Relaxed point defects in MgIrO4 (P2/c)

Each is one defect in a periodic cell, named by the atoms that it adds and removes. Nearby atoms may have rearranged, and its site needn't be the most stable one. Unless it was free, the lattice is the bulk crystal's, which may come from another functional.

One O vacancy (Ir16Mg16O63, net moment 0.3 μB), relaxed in r2SCAN:
95
Lattice="0.2543 -5.6399 -10.1584 -9.3098 11.2799 10.2414 -0.2543 16.9198 10.1584" pbc="T T T"
O -0.975 -2.117 -7.109
O -0.87 -0.607 -4.746
O -1.041 2.138 -4.559
Ir -4.39 0.886 -3.743
O -3.248 2.133 -3.011
O -0.956 0.594 -2.224
O -0.938 6.254 -2.185
O -5.636 3.54 -1.955
O -1.095 3.526 -2.006
Mg -2.222 1.967 -1.259
Ir -4.509 4.795 -1.214
Mg -2.232 7.575 -1.248
O -3.358 3.557 -0.472
O -3.569 6.303 -0.285
O -1.033 10.575 0.279
O -5.567 5.058 0.393
O -1.027 5.051 0.352
O -1.18 7.767 0.537
O -1.197 2.134 0.561
O -5.85 7.765 0.669
Ir -0.219 12.019 1.203
Mg -2.32 3.753 1.308
Ir -4.611 6.538 1.338
Ir -0.034 6.526 1.274
Mg -2.336 9.313 1.326
O -3.466 7.778 2.083
O -3.609 5.058 2.244
O -3.578 10.688 2.238
O -1.069 6.256 2.89
O -5.605 11.904 2.913
O -5.652 6.266 2.959
O -1.045 11.955 2.956
O -5.797 9.161 3.1
O -1.246 9.191 3.071
Mg -2.353 7.588 3.833
Mg -2.36 13.232 3.849
Ir -9.137 10.401 3.886
Ir -4.634 10.422 3.851
Mg -6.886 13.229 3.872
Mg -6.75 7.572 4.043
O -7.992 9.123 4.6
O -3.498 9.174 4.599
O -3.484 14.817 4.602
O -3.638 6.268 4.78
O -8.161 11.89 4.808
O -3.654 11.898 4.78
O -5.676 10.688 5.463
O -1.126 10.678 5.452
O -5.658 16.337 5.491
O -5.832 13.418 5.648
O -1.286 13.402 5.613
O -5.773 7.815 5.725
Mg -6.938 9.364 6.418
Mg -2.423 9.374 6.377
Ir -9.211 12.172 6.416
Ir -4.699 12.17 6.397
Mg -6.946 14.999 6.423
Mg -2.414 14.988 6.362
O -3.551 13.409 7.138
O -8.078 13.409 7.184
O -8.216 10.671 7.316
O -3.715 10.691 7.332
O -3.682 16.306 7.316
O -8.216 16.321 7.384
O -5.747 11.913 8.011
O -5.688 17.547 8.024
O -1.341 14.761 8.095
O -5.88 14.815 8.215
Ir -4.717 16.058 8.931
Mg -7.053 13.219 8.996
Ir -9.274 16.052 8.989
Mg -6.991 18.848 8.959
O -3.585 14.813 9.687
O -8.119 20.433 9.698
O -8.145 14.811 9.789
O -8.365 11.867 9.857
O -8.293 17.541 9.908
O -3.727 17.555 9.863
O -5.758 16.371 10.524
O -5.931 19.074 10.729
Mg -6.967 15.151 11.453
Ir -4.787 17.833 11.472
Mg -7.088 20.651 11.493
O -3.667 19.075 12.239
O -8.2 19.051 12.255
O -8.36 16.289 12.414
O -8.403 22.003 12.418
O -6.028 20.467 13.271
Ir -4.885 21.702 14.027
Ir -9.401 21.711 14.076
O -8.254 20.452 14.795
O -8.395 23.187 14.991
Ir -9.453 23.445 16.607
O -8.308 24.687 17.344
Ir -9.504 27.298 19.063
